Relaxed structures from a DFT study of Al on Zr's site in a stack of monoclinic ZrO2(010) between TiN(001) electrodes with 5.5 more O per nm²

They can include metastable forms and reference structures, such as a clean host or a free molecule. Learned potentials proposed many of the starting structures, and made any amorphous part.

A periodic cell (AlN60O124Ti60Zr55), relaxed in r2SCAN:
300
Lattice="10.6607 0 0 3.6445 10.1684 0 0.5174 -0.2549 30.6042" pbc="T T T"
Ti 9.874 6.664 0.045
Ti 5.83 7.705 0.004
N 11.232 2.273 0.123
N 11.959 6.406 0.143
N 6.126 9.852 0.106
N 8.933 0.42 0.195
N 4.841 1.315 0.153
N 7.213 3.043 0.165
N 3.051 3.894 0.197
N 5.408 5.627 0.198
N 7.843 7.245 0.233
N 3.677 8.138 0.199
N 10.226 8.946 0.227
N 9.566 4.702 0.25
Ti 11.319 2.157 2.13
N 0.362 0.085 2.23
Ti 8.973 0.497 2.195
N 6.88 0.922 2.203
Ti 4.798 1.346 2.183
N 2.732 1.766 2.207
N 9.259 2.592 2.213
Ti 7.203 3.022 2.223
N 5.117 3.467 2.179
Ti 3.037 3.835 2.225
N 11.653 4.294 2.181
N 7.498 5.146 2.232
N 3.366 6.022 2.194
N 9.901 6.824 2.221
N 5.759 7.723 2.203
Ti 3.682 8.191 2.214
N 12.278 8.54 2.205
N 8.147 9.389 2.173
Ti 6.054 9.887 2.173
Ti 9.582 4.674 2.257
Ti 5.419 5.585 2.264
Ti 11.973 6.419 2.25
Ti 7.836 7.258 2.276
Ti 10.227 8.98 2.264
N 4.805 1.339 4.323
Ti 2.736 1.75 4.338
N 11.336 2.182 4.327
Ti 9.273 2.593 4.347
N 7.198 3.032 4.334
Ti 5.115 3.452 4.336
N 3.054 3.878 4.335
Ti 11.664 4.272 4.314
N 5.437 5.588 4.345
Ti 3.367 6.011 4.316
N 11.965 6.413 4.339
Ti 5.748 7.723 4.326
Ti 8.135 9.401 4.298
N 6.065 9.823 4.327
Ti 0.349 0.091 4.377
N 8.947 0.496 4.354
Ti 6.882 0.919 4.35
N 9.585 4.709 4.354
Ti 7.506 5.139 4.352
Ti 9.897 6.829 4.35
N 7.822 7.27 4.362
N 3.682 8.133 4.353
Ti 12.279 8.555 4.366
N 10.206 8.962 4.351
N 2.745 1.758 6.448
Ti 7.222 3.021 6.436
Ti 5.423 5.614 6.439
Ti 11.985 6.389 6.437
N 8.126 9.39 6.447
N 0.331 0.077 6.511
Ti 8.939 0.532 6.476
N 6.876 0.915 6.492
Ti 4.795 1.304 6.459
Ti 11.34 2.199 6.509
N 9.277 2.596 6.482
N 5.137 3.462 6.46
Ti 3.045 3.881 6.463
N 11.66 4.292 6.494
Ti 9.597 4.673 6.452
N 7.515 5.151 6.469
N 3.369 6.006 6.485
N 9.891 6.824 6.494
Ti 7.809 7.302 6.451
N 5.743 7.711 6.495
Ti 3.686 8.106 6.465
N 12.269 8.551 6.504
Ti 10.172 8.979 6.451
Ti 6.073 9.819 6.502
N 4.847 1.42 8.426
N 3.115 3.856 8.449
N 5.465 5.568 8.44
N 11.957 6.452 8.438
N 11.379 2.16 8.489
N 7.215 3.023 8.524
N 9.572 4.673 8.476
N 7.852 7.261 8.524
N 10.173 8.936 8.486
N 5.945 9.835 8.452
N 8.911 0.547 8.607
Ti 5.154 3.474 8.61
N 3.658 8.104 8.59
Ti 6.879 0.965 8.718
Ti 9.934 6.706 8.689
Ti 12.237 8.492 8.708
Ti 0.303 0.144 8.773
Ti 7.462 5.159 8.753
Ti 5.698 7.736 8.814
Ti 11.75 4.237 9.009
Ti 3.336 5.981 8.957
Ti 2.895 1.614 9.065
Ti 9.305 2.687 9.092
Ti 8.281 9.162 9.12
O 3.706 0.375 10.307
O 2.082 5.148 10.372
O 5.081 3.386 10.545
O 10.644 3.546 10.5
O 10.138 6.238 10.528
O 6.074 8.106 10.532
O 10.727 0.528 10.638
O 6.763 0.814 10.603
O 7.476 5.053 10.559
O 4.312 6.095 10.604
O 12.001 8.576 10.578
O 2.451 2.506 10.687
O 8.895 8.594 10.778
O 8.54 2.5 10.95
Zr 8.765 0.266 11.53
Zr 3.537 4.401 11.607
Zr 9.13 4.626 11.619
Zr 6.401 2.503 11.91
Zr 11.543 2.137 12.006
Zr 10.605 7.555 12.034
Zr 7.828 9.801 12.047
Zr 5.232 7.205 12.162
O 4.892 1.296 12.872
O 9.091 6.266 12.86
O 10.047 1.074 12.996
O 3.669 6.036 12.956
O 2.178 0.918 13.092
O 7.471 1.098 13.142
O 2.278 3.534 13.145
O 10.351 3.609 13.131
O 5.003 3.691 13.133
O 7.679 3.696 13.11
O 12.046 8.857 13.052
O 4.135 8.562 13.158
O 6.726 8.571 13.176
O 9.39 8.806 13.249
O 11.642 6.299 13.321
O 6.393 6.149 13.408
Zr 13.293 7.368 14.112
Zr 3.595 2.279 14.219
Zr 8.929 2.323 14.218
Zr 8.026 7.29 14.267
Zr 5.32 9.63 14.606
Zr 11.589 4.545 14.687
Zr 6.219 4.551 14.669
Zr 10.736 9.685 14.651
O 3.434 0.548 15.277
O 8.706 0.631 15.396
O 7.907 5.642 15.436
O 2.538 5.669 15.378
O 4.771 3.199 15.677
O 7.476 3.162 15.731
O 10.166 3.164 15.691
O 3.903 8.297 15.672
O 6.57 8.282 15.737
O 9.256 8.281 15.729
O 11.91 8.29 15.694
O 2.055 3.152 15.91
O 6.057 0.645 15.966
O 0.77 0.66 15.962
O 10.572 5.703 16.012
O 5.246 5.686 16.053
Zr 3.53 4.6 16.818
Zr 8.967 4.554 16.828
Zr 8.026 9.684 16.775
Zr 13.386 9.678 16.766
Al 11.387 2.15 17.1
Zr 6.222 2.292 17.23
Zr 5.327 7.396 17.226
Zr 10.668 7.396 17.231
O 4.505 1.223 17.92
O 9.87 1.242 17.865
O 3.623 6.361 17.931
O 8.996 6.285 17.976
O 10.461 3.615 18.229
O 12.11 8.796 18.248
O 5.054 3.691 18.301
O 7.714 3.694 18.302
O 4.118 8.829 18.308
O 6.775 8.804 18.26
O 9.441 8.794 18.331
O 2.485 3.923 18.45
O 1.778 1.373 18.518
O 7.193 1.213 18.627
O 6.303 6.315 18.662
O 11.624 6.335 18.676
Zr 8.954 2.289 19.33
Zr 3.515 2.361 19.315
Zr 7.997 7.411 19.38
Zr 13.341 7.415 19.39
Zr 5.368 9.813 19.733
Zr 6.26 4.597 19.826
Zr 11.6 4.569 19.758
Zr 10.716 9.693 19.812
O 3.433 0.64 20.489
O 8.803 0.602 20.51
O 7.949 5.704 20.549
O 2.614 5.74 20.582
O 10.135 3.228 20.829
O 4.808 3.237 20.854
O 3.948 8.333 20.858
O 6.594 8.344 20.904
O 9.267 8.303 20.869
O 11.931 8.317 20.925
O 2.146 3.227 20.962
O 7.482 3.222 20.961
O 6.118 0.614 21.248
O 0.766 0.652 21.226
O 5.301 5.699 21.272
O 10.617 5.681 21.267
Zr 8.023 9.703 21.945
Zr 3.575 4.619 21.968
Zr 8.916 4.6 21.974
Zr 13.389 9.701 21.966
Zr 6.192 2.344 22.403
Zr 11.523 2.362 22.405
Zr 5.349 7.429 22.395
Zr 10.665 7.391 22.389
O 4.481 1.236 23.115
O 8.95 6.321 23.142
O 9.807 1.24 23.169
O 3.642 6.326 23.153
O 2.314 3.747 23.499
O 4.992 3.713 23.543
O 7.661 3.725 23.538
O 10.318 3.732 23.517
O 4.1 8.801 23.505
O 6.769 8.79 23.462
O 9.43 8.795 23.508
O 12.103 8.805 23.456
O 1.827 1.249 23.791
O 7.159 1.272 23.854
O 6.276 6.32 23.902
O 11.637 6.325 23.868
Zr 3.53 2.325 24.55
Zr 8.893 2.339 24.607
Zr 7.981 7.381 24.565
Zr 13.317 7.386 24.555
Zr 10.685 9.718 24.933
Zr 5.32 9.741 24.986
Zr 6.279 4.59 25.067
Zr 11.603 4.631 25.051
O 3.339 0.634 25.719
O 7.918 5.743 25.824
O 8.64 0.717 25.869
O 2.613 5.7 25.876
O 10.212 3.291 26.039
O 3.847 8.317 26.033
O 4.828 3.15 26.074
O 2.185 3.184 26.131
O 9.209 8.301 26.069
O 11.891 8.4 26.082
O 6.495 8.364 26.184
O 5.887 0.557 26.315
O 11.249 0.681 26.299
O 7.523 3.263 26.3
O 10.564 5.848 26.401
O 5.195 5.619 26.454
Zr 3.598 4.443 27.246
Zr 9.064 4.68 27.241
Zr 7.912 9.676 27.165
Zr 13.315 9.687 27.209
Zr 6.219 2.136 27.526
Zr 5.127 7.351 27.497
Zr 11.554 2.27 27.608
Zr 10.587 7.647 27.561
O 4.432 1.141 28.369
O 4.199 8.931 28.461
O 10.03 3.325 28.569
O 2.057 3.802 28.629
O 12.255 8.396 28.633
O 2.074 0.834 28.668
O 7.426 0.983 28.688
O 10.206 0.989 28.687
O 5.295 3.514 28.712
O 3.898 6.003 28.662
O 9.138 8.791 28.66
O 7.783 4.841 28.77
O 10.153 6.181 28.819
O 6.563 7.59 28.802
Ti 0.754 -0.1 29.937
Ti 3.372 1.237 30.03
Ti 9.793 2.413 30.235
Ti 7.384 0.773 30.478
Ti 12.297 4.015 30.5
Ti 7.962 4.894 30.525
Ti 12.675 8.308 30.517
Ti 5.524 3.345 30.565
Ti 3.887 5.9 30.553
Ti 8.808 9.012 30.557

A periodic cell (AlN60O124Ti60Zr55), relaxed in HSE06:
300
Lattice="10.6607 0 0 3.6445 10.1684 0 0.5174 -0.2549 30.6042" pbc="T T T"
Ti 5.818 7.688 0.04
Ti 9.87 6.664 0.07
N 6.175 9.85 0.111
N 8.914 0.411 0.201
N 4.857 1.318 0.176
N 11.144 2.33 0.154
N 7.202 3.06 0.193
N 3.041 3.916 0.217
N 5.39 5.637 0.209
N 11.955 6.41 0.167
N 7.846 7.248 0.247
N 3.671 8.125 0.228
N 10.223 8.937 0.239
N 9.541 4.715 0.268
Ti 11.278 2.173 2.147
N 0.364 0.081 2.244
Ti 8.945 0.511 2.207
N 6.866 0.942 2.207
Ti 4.815 1.352 2.187
N 2.727 1.762 2.216
N 9.233 2.617 2.227
N 5.106 3.475 2.189
N 11.638 4.31 2.179
N 7.489 5.155 2.244
N 3.35 6.043 2.197
N 9.901 6.822 2.235
N 5.743 7.739 2.211
Ti 3.671 8.237 2.196
N 12.28 8.541 2.211
N 8.134 9.4 2.179
Ti 6.069 9.921 2.182
Ti 7.214 3.029 2.251
Ti 2.994 3.814 2.258
Ti 9.6 4.673 2.297
Ti 5.378 5.593 2.308
Ti 11.975 6.421 2.277
Ti 7.839 7.258 2.317
Ti 10.211 8.991 2.298
N 8.937 0.502 4.343
N 4.793 1.346 4.328
Ti 2.716 1.768 4.345
N 11.332 2.182 4.324
N 7.179 3.045 4.337
Ti 5.087 3.498 4.331
N 3.051 3.879 4.339
Ti 11.672 4.245 4.317
Ti 7.469 5.181 4.347
Ti 3.386 5.992 4.308
N 11.952 6.421 4.342
Ti 9.866 6.869 4.349
Ti 5.761 7.703 4.318
Ti 8.155 9.374 4.304
N 6.055 9.829 4.328
Ti 0.316 0.129 4.379
Ti 6.893 0.903 4.358
Ti 9.271 2.564 4.359
N 9.571 4.722 4.356
N 5.433 5.6 4.359
N 7.814 7.28 4.376
N 3.671 8.139 4.358
Ti 12.248 8.6 4.366
N 10.2 8.969 4.362
Ti 8.912 0.546 6.444
N 2.74 1.757 6.423
Ti 7.227 3.041 6.411
N 5.134 3.474 6.448
Ti 3.02 3.885 6.434
Ti 9.615 4.679 6.414
Ti 5.393 5.635 6.412
Ti 11.995 6.38 6.413
Ti 7.808 7.304 6.438
Ti 10.151 8.974 6.436
N 0.313 0.085 6.486
N 6.859 0.934 6.501
Ti 4.792 1.305 6.475
Ti 11.316 2.221 6.468
N 9.259 2.612 6.485
N 11.652 4.298 6.501
N 7.513 5.146 6.466
N 3.359 6.021 6.479
N 9.895 6.815 6.484
N 5.727 7.73 6.501
Ti 3.679 8.097 6.47
N 12.272 8.55 6.499
N 8.112 9.403 6.454
Ti 6.081 9.824 6.519
N 4.833 1.484 8.407
N 3.112 3.852 8.422
N 5.443 5.591 8.436
N 11.96 6.448 8.431
N 5.876 9.884 8.439
N 11.354 2.169 8.463
N 7.199 3.037 8.506
N 9.58 4.681 8.458
N 7.872 7.245 8.518
N 10.188 8.91 8.474
N 8.892 0.569 8.582
Ti 5.122 3.511 8.593
N 3.647 8.094 8.558
Ti 0.272 0.215 8.745
Ti 6.899 1.032 8.698
Ti 7.458 5.149 8.73
Ti 9.966 6.632 8.687
Ti 12.232 8.482 8.694
Ti 5.651 7.717 8.793
Ti 3.326 5.961 8.949
Ti 11.752 4.203 8.974
Ti 2.93 1.555 9.075
Ti 9.292 2.707 9.06
Ti 8.362 9.057 9.119
O 3.778 0.275 10.247
O 2.098 5.068 10.346
O 5.075 3.417 10.54
O 10.64 3.533 10.477
O 7.512 5.055 10.523
O 10.172 6.215 10.53
O 6.041 8.073 10.495
O 10.694 0.542 10.611
O 6.757 0.836 10.578
O 4.266 6.118 10.614
O 12.004 8.594 10.555
O 2.453 2.397 10.671
O 8.949 8.54 10.787
O 8.521 2.519 10.932
Zr 8.745 0.285 11.507
Zr 3.549 4.43 11.622
Zr 9.142 4.615 11.606
Zr 6.399 2.512 11.89
Zr 11.538 2.13 11.989
Zr 10.623 7.539 12.031
Zr 7.889 9.776 12.02
Zr 5.235 7.218 12.159
O 4.862 1.302 12.825
O 9.106 6.267 12.85
O 10.017 1.096 12.954
O 3.693 6.044 12.969
O 12.051 8.85 13.04
O 2.131 0.95 13.148
O 7.456 1.101 13.129
O 2.291 3.537 13.126
O 10.361 3.607 13.118
O 5.014 3.683 13.134
O 7.679 3.693 13.097
O 6.75 8.588 13.147
O 4.159 8.553 13.185
O 9.41 8.8 13.246
O 11.664 6.3 13.33
O 6.398 6.164 13.409
Zr 13.303 7.365 14.122
Zr 3.594 2.272 14.204
Zr 8.924 2.324 14.201
Zr 8.033 7.283 14.255
Zr 5.342 9.634 14.617
Zr 10.756 9.682 14.645
Zr 11.593 4.543 14.684
Zr 6.222 4.556 14.664
O 3.455 0.546 15.274
O 8.722 0.627 15.377
O 7.914 5.639 15.421
O 2.543 5.665 15.38
O 4.764 3.202 15.669
O 7.464 3.169 15.725
O 10.144 3.186 15.662
O 3.911 8.303 15.685
O 6.58 8.284 15.733
O 9.265 8.28 15.721
O 11.919 8.297 15.694
O 2.048 3.163 15.904
O 0.78 0.649 15.977
O 6.076 0.632 15.971
O 10.58 5.698 16.015
O 5.251 5.678 16.057
Zr 3.537 4.597 16.815
Zr 8.974 4.554 16.818
Zr 8.046 9.679 16.77
Zr 13.398 9.681 16.763
Al 11.403 2.136 17.122
Zr 6.228 2.284 17.225
Zr 5.335 7.388 17.226
Zr 10.676 7.387 17.229
O 4.52 1.216 17.917
O 9.88 1.233 17.869
O 3.644 6.352 17.937
O 9.011 6.282 17.972
O 10.473 3.601 18.224
O 12.126 8.781 18.246
O 5.071 3.672 18.306
O 7.732 3.679 18.296
O 4.134 8.814 18.315
O 6.794 8.788 18.255
O 9.459 8.78 18.33
O 1.797 1.361 18.53
O 2.504 3.905 18.45
O 7.205 1.21 18.625
O 6.319 6.31 18.661
O 11.644 6.325 18.668
Zr 3.528 2.347 19.316
Zr 8.958 2.279 19.325
Zr 8.007 7.398 19.375
Zr 13.348 7.404 19.385
Zr 5.383 9.799 19.74
Zr 6.267 4.596 19.828
Zr 11.615 4.562 19.752
Zr 10.727 9.693 19.81
O 3.438 0.63 20.491
O 8.806 0.596 20.511
O 7.95 5.696 20.548
O 2.613 5.732 20.583
O 10.136 3.227 20.822
O 4.807 3.241 20.859
O 3.949 8.328 20.862
O 6.598 8.345 20.908
O 9.271 8.304 20.865
O 11.934 8.319 20.923
O 2.145 3.23 20.964
O 7.477 3.229 20.967
O 0.772 0.641 21.224
O 6.117 0.609 21.244
O 5.298 5.694 21.27
O 10.616 5.672 21.259
Zr 8.037 9.698 21.945
Zr 3.579 4.615 21.966
Zr 8.925 4.591 21.967
Zr 13.401 9.696 21.961
Zr 6.192 2.333 22.406
Zr 11.531 2.349 22.405
Zr 5.353 7.419 22.397
Zr 10.675 7.377 22.381
O 4.489 1.229 23.117
O 8.967 6.307 23.136
O 9.821 1.234 23.161
O 3.654 6.318 23.155
O 2.322 3.73 23.5
O 7.668 3.708 23.542
O 10.327 3.713 23.511
O 4.118 8.786 23.509
O 6.79 8.765 23.464
O 9.451 8.775 23.501
O 12.123 8.784 23.453
O 4.999 3.692 23.553
O 1.836 1.239 23.795
O 7.174 1.255 23.842
O 6.289 6.307 23.899
O 11.645 6.317 23.87
Zr 3.528 2.314 24.552
Zr 8.895 2.323 24.594
Zr 7.995 7.353 24.551
Zr 13.327 7.372 24.554
Zr 10.71 9.704 24.923
Zr 5.339 9.733 24.994
Zr 6.275 4.589 25.073
Zr 11.595 4.627 25.053
O 3.354 0.621 25.715
O 8.661 0.697 25.845
O 7.915 5.727 25.815
O 2.603 5.692 25.873
O 10.191 3.283 26.033
O 3.86 8.304 26.035
O 2.169 3.189 26.137
O 4.804 3.154 26.088
O 9.237 8.278 26.051
O 11.905 8.393 26.083
O 6.51 8.36 26.206
O 5.915 0.543 26.309
O 11.276 0.665 26.311
O 7.501 3.258 26.317
O 10.554 5.82 26.419
O 5.192 5.616 26.463
Zr 7.967 9.638 27.121
Zr 9.047 4.659 27.241
Zr 13.335 9.671 27.189
Zr 3.581 4.458 27.254
Zr 6.184 2.136 27.528
Zr 5.126 7.341 27.521
Zr 11.55 2.276 27.612
Zr 10.608 7.629 27.573
O 4.426 1.059 28.376
O 4.204 8.945 28.471
O 10.042 3.341 28.574
O 2.055 3.808 28.638
O 12.255 8.414 28.637
O 9.141 8.748 28.649
O 2.029 0.914 28.738
O 7.384 1.035 28.721
O 10.178 0.984 28.657
O 5.272 3.477 28.738
O 3.899 6.001 28.671
O 7.821 4.853 28.802
O 6.525 7.56 28.844
O 10.209 6.198 28.853
Ti 0.674 -0.02 29.877
Ti 3.443 1.165 30.032
Ti 9.781 2.549 30.276
Ti 7.376 0.828 30.492
Ti 12.327 4.019 30.51
Ti 12.638 8.321 30.536
Ti 5.507 3.393 30.595
Ti 7.937 4.931 30.56
Ti 3.879 5.912 30.58
Ti 8.819 8.949 30.56
